Relaxed point defects in BeZnSn2As4 (I-4)

Each is one defect in a periodic cell, named by the atoms that it adds and removes. Nearby atoms may have rearranged, and its site needn't be the most stable one. Unless it was free, the lattice is the bulk crystal's, which may come from another functional.

Ga in place of one Sn atom (As24Be6GaSn11Zn6, charge +1), relaxed in r2SCAN:
48
Lattice="2.8653 -8.5959 -5.7771 2.8653 8.5959 -5.7771 8.5959 -2.8653 5.7771" pbc="T T T"
Zn 5.741 -2.863 -8.753
Sn 8.566 -0.021 -8.706
Zn 5.726 2.84 -8.688
As 4.259 -4.052 -7.167
As 7.2 -1.645 -7.223
As 4.226 1.616 -7.209
Ga 5.707 -0.025 -6.257
Be 8.557 -2.873 -5.856
Sn 11.467 -0.027 -5.778
Sn 5.745 5.721 -5.751
Sn 5.677 -5.654 -5.645
As 13.093 -4.233 -4.459
As 9.774 -1.534 -4.453
As 4.05 4.179 -4.452
As 4.042 -7.265 -4.401
As 7.396 -4.156 -4.364
As 6.696 0.826 -4.155
As 4.723 -0.834 -4.131
Sn 11.465 -2.848 -2.967
Zn 8.597 -5.7 -2.897
Zn 8.571 -0.129 -2.852
Sn 5.589 2.809 -2.851
Sn 11.46 2.823 -2.883
Zn 8.561 5.725 -2.881
Sn 5.871 -2.763 -2.799
Zn 2.914 0.105 -2.738
As 10.105 -10.258 -1.397
As 7.111 -6.998 -1.423
As 4.376 -4.465 -1.448
As 10.084 -4.439 -1.398
As 1.391 -1.256 -1.411
As 10.068 1.171 -1.423
As 7.049 4.463 -1.433
As 7.187 -1.239 -1.181
As 4.316 1.299 -1.172
Be 11.202 -5.956 -0.288
Be 6.015 -5.461 -0.305
Be 11.453 -0.057 -0.056
Sn 8.573 2.843 -0.037
Sn 8.661 -2.883 0.149
Be 5.753 0.023 0.065
As 10.257 -7.085 1.373
As 6.94 -4.401 1.43
As 4.523 -1.354 1.392
As 6.962 1.373 1.424
As 10.314 -1.339 1.455
Sn 8.611 0.005 2.905
Be 8.609 -2.89 5.721

Ga in place of one Sn atom (As48Be12GaSn23Zn12, charge -1), relaxed in r2SCAN:
96
Lattice="-8.5959 -8.5959 -5.7771 8.5959 -8.5959 -5.7771 5.7306 -5.7306 11.5541" pbc="T T T"
As 1.217 -15.837 -10.163
Zn -0.005 -14.328 -8.647
As -1.518 -15.541 -7.146
As 1.511 -13.114 -7.147
Sn -5.724 -11.459 -5.774
Sn 5.729 -11.464 -5.769
Be -8.593 -8.595 -5.777
Be -2.863 -8.598 -5.775
Be 2.864 -8.597 -5.779
Sn 0.023 -17.149 -5.729
Be -2.841 -14.302 -5.744
Be 2.837 -14.349 -5.743
Sn -0.024 -11.502 -5.729
As 4.07 -18.688 -4.389
As 4.072 -12.971 -4.389
As -4.068 -9.96 -4.385
As 1.651 -9.958 -4.398
As 7.381 -9.948 -4.39
As -1.653 -7.237 -4.385
As 4.077 -7.24 -4.388
As 1.568 -15.591 -4.308
As -1.574 -13.058 -4.309
Zn 2.831 -17.151 -2.914
Ga -0.002 -14.323 -2.886
Sn 5.722 -14.333 -2.887
Zn -2.833 -11.502 -2.909
Zn 2.817 -11.494 -2.864
Zn 8.594 -11.452 -2.872
Sn -5.725 -8.603 -2.883
Sn 0.005 -8.601 -2.89
Sn 5.729 -8.597 -2.877
Zn -2.875 -5.732 -2.871
Zn 2.865 -5.718 -2.882
As -1.262 -15.899 -1.465
As 1.264 -12.754 -1.465
As 1.352 -18.399 -1.387
As 4.365 -15.98 -1.382
As -4.367 -12.674 -1.379
As 7.078 -12.679 -1.381
As -1.351 -10.253 -1.387
As 4.362 -10.26 -1.39
As 10.099 -10.23 -1.365
As -4.392 -6.942 -1.368
As 1.353 -6.944 -1.383
As -1.349 -4.51 -1.385
As 4.389 -4.518 -1.375
Be -0.02 -17.165 -0.03
Be 5.727 -17.19 -0.002
Sn -2.821 -14.348 -0.044
Sn 2.824 -14.304 -0.04
Sn 8.597 -14.329 0
Be -5.726 -11.458 -0.002
Be 0.024 -11.486 -0.032
Be 5.726 -11.459 0.003
Sn -2.865 -8.599 -0.004
Sn 2.871 -8.595 0.006
Be 0.004 -5.726 0.003
As 4.518 -18.549 1.388
As 1.214 -15.837 1.375
As 6.943 -15.835 1.388
As -1.214 -12.811 1.37
As 4.503 -12.828 1.371
As 10.246 -12.815 1.383
As 1.214 -10.115 1.373
As 6.944 -10.096 1.381
As -1.216 -7.085 1.383
As 4.525 -7.088 1.389
As 1.215 -4.367 1.392
Sn 2.863 -17.183 2.888
Sn 8.59 -17.197 2.895
Zn 0.002 -14.32 2.876
Zn 5.717 -14.328 2.896
Zn 11.47 -14.331 2.88
Sn -2.867 -11.46 2.876
Sn 2.873 -11.457 2.882
Sn 8.591 -11.453 2.885
Zn 0.004 -8.603 2.881
Zn 5.778 -8.567 2.923
Sn 2.878 -5.724 2.889
As 4.226 -15.556 4.412
As -1.507 -15.537 4.391
As 9.953 -15.54 4.39
As 1.516 -13.11 4.39
As 7.239 -13.109 4.391
As 12.975 -13.11 4.392
As -1.514 -9.81 4.391
As 4.228 -9.801 4.386
As 1.515 -7.382 4.387
Sn 0.002 -11.463 5.778
Sn 5.729 -11.456 5.781
Sn 11.457 -11.458 5.777
Be 2.871 -8.596 5.775
As 4.096 -7.231 7.142
As 1.652 -9.951 7.163
As 7.389 -9.94 7.152
Sn 5.733 -8.59 8.657

Be in place of one As atom (As23Be7Sn12Zn6, charge -3), relaxed in r2SCAN:
48
Lattice="2.8653 -8.5959 -5.7771 2.8653 8.5959 -5.7771 8.5959 -2.8653 5.7771" pbc="T T T"
Zn 5.766 -2.83 -8.614
As 4.243 -4.093 -7.147
As 7.312 -1.626 -7.123
As 4.256 1.694 -7.122
Be 8.592 -2.895 -5.755
Sn 5.745 -0.015 -5.77
Be 2.863 2.872 -5.765
Sn 5.437 -5.929 -5.56
As 7.315 -4.267 -4.453
Be 3.982 -7.398 -4.369
As 13.225 -4.099 -4.383
As 4.074 -1.531 -4.39
As 9.828 -1.521 -4.383
As 7.38 1.534 -4.389
As 4.095 4.238 -4.372
Sn 5.566 -8.482 -3.037
Zn 3.009 -5.913 -3.05
Zn 8.535 -5.736 -2.908
Sn 5.735 -2.918 -2.902
Sn 11.513 -2.823 -2.867
Zn 2.897 0.002 -2.856
Zn 8.603 0.003 -2.883
Sn 5.714 2.85 -2.843
As 10.091 -10.271 -1.4
As 7.058 -7 -1.406
As 4.318 -4.536 -1.403
As 10.109 -4.515 -1.412
As 1.338 -1.184 -1.352
As 7.074 -1.234 -1.389
As 10.104 1.236 -1.359
As 4.34 1.252 -1.326
As 7.111 4.497 -1.35
Be 11.465 -11.388 -0.055
Be 5.737 -5.738 -0.055
Sn 8.602 -8.583 -0.017
Be 11.451 -5.75 -0.032
Sn 8.597 -2.874 0.001
Sn 2.901 -2.816 0.026
Be 5.689 -0.035 -0.026
Sn 8.626 2.889 0.114
As 10.275 -7.116 1.397
As 6.945 -4.422 1.37
As 4.523 -1.332 1.445
As 10.239 -1.345 1.405
As 6.902 1.313 1.374
Sn 8.638 -5.74 2.879
Zn 5.734 -2.889 2.866
Sn 8.574 0.02 2.908

One interstitial Ga atom (As24Be6GaSn12Zn6, charge +3), relaxed in r2SCAN:
49
Lattice="2.8653 -8.5959 -5.7771 2.8653 8.5959 -5.7771 8.5959 -2.8653 5.7771" pbc="T T T"
Sn 8.58 -0.007 -8.672
Zn 5.732 2.856 -8.661
Zn 5.774 -2.842 -8.641
As 4.304 -4.089 -7.141
As 7.235 -1.613 -7.128
As 4.23 1.694 -7.121
Be 2.87 -8.561 -5.771
Sn 5.751 -5.788 -5.77
Be 8.587 -2.807 -5.773
Sn 5.74 0.036 -5.757
Sn 11.438 -0.002 -5.751
Be 8.595 2.817 -5.81
Be 2.927 2.934 -5.775
As 4.052 -1.521 -4.473
As 4.08 -7.241 -4.384
As 7.402 -4.236 -4.45
As 7.371 1.541 -4.364
As 4.091 4.252 -4.362
As 13.182 -4.122 -4.299
As 9.806 -1.501 -4.349
Sn 5.623 -2.999 -3.038
Sn 11.481 -2.798 -2.853
Zn 8.594 0.028 -2.905
Sn 5.731 2.894 -2.88
Zn 8.499 -5.661 -2.834
Zn 2.962 -0.141 -2.812
As 7.087 -6.98 -1.39
As 10.172 -4.576 -1.446
As 4.362 -4.53 -1.363
As 7.01 -1.382 -1.423
As 1.335 -1.212 -1.361
As 4.402 1.205 -1.402
As 10.173 1.399 -1.35
As 7.043 4.586 -1.386
As 10.049 -10.283 -1.337
Ga 8.597 -0.012 -0.086
Be 11.478 -5.791 -0.049
Sn 8.533 -3.1 -0.04
Sn 2.873 -2.86 0.007
Be 5.678 -0.081 -0.047
Sn 8.654 3.124 0.032
As 10.281 -7.11 1.348
As 10.137 -1.377 1.331
As 7.064 1.335 1.331
As 6.859 -4.445 1.413
As 4.506 -1.35 1.394
Sn 8.697 -5.655 2.759
Zn 5.713 -2.849 2.882
Sn 8.594 -0.022 3.064

Ga in place of one Be atom (As24Be5GaSn12Zn6, charge +1), relaxed in r2SCAN:
48
Lattice="2.8653 -8.5959 -5.7771 2.8653 8.5959 -5.7771 8.5959 -2.8653 5.7771" pbc="T T T"
Zn 5.771 -2.905 -8.629
Sn 8.63 -0.024 -8.634
Zn 5.7 2.911 -8.632
As 4.226 1.648 -7.153
As 4.226 -4.083 -7.14
As 7.241 -1.645 -7.145
Sn 5.775 -5.699 -5.78
Be 8.603 -2.863 -5.792
Sn 5.735 0.005 -5.767
Sn 11.441 0.027 -5.753
Sn 5.742 5.692 -5.752
As 7.401 -4.193 -4.384
As 4.085 -1.518 -4.406
As 9.803 -1.513 -4.4
As 7.384 1.518 -4.395
As 4.067 4.2 -4.394
As 4.162 -7.153 -4.299
As 13.021 -4.312 -4.299
Zn 8.601 -5.727 -2.893
Sn 5.73 -2.858 -2.89
Sn 11.421 -2.841 -2.857
Zn 2.9 0.036 -2.94
Zn 8.586 -0.006 -2.896
Sn 11.422 2.828 -2.917
Sn 5.727 2.858 -2.899
Zn 8.552 5.684 -2.943
As 10.008 -10.172 -1.485
As 1.441 -1.298 -1.484
As 7.094 -6.937 -1.379
As 4.382 -4.512 -1.376
As 10.087 -4.513 -1.366
As 7.085 -1.216 -1.383
As 4.372 1.215 -1.383
As 10.091 1.203 -1.38
As 7.077 4.514 -1.391
Be 5.726 -5.743 -0.022
Be 11.461 -5.722 -0.015
Sn 8.579 -2.862 0.007
Be 5.729 -0.008 -0.023
Be 11.46 -0.007 -0.02
Sn 8.554 2.841 -0.027
As 10.25 -7.074 1.376
As 6.933 -4.395 1.365
As 4.508 -1.35 1.367
As 10.236 -1.341 1.369
As 6.921 1.347 1.373
Sn 8.616 0.041 2.856
Ga 8.594 -2.867 5.77
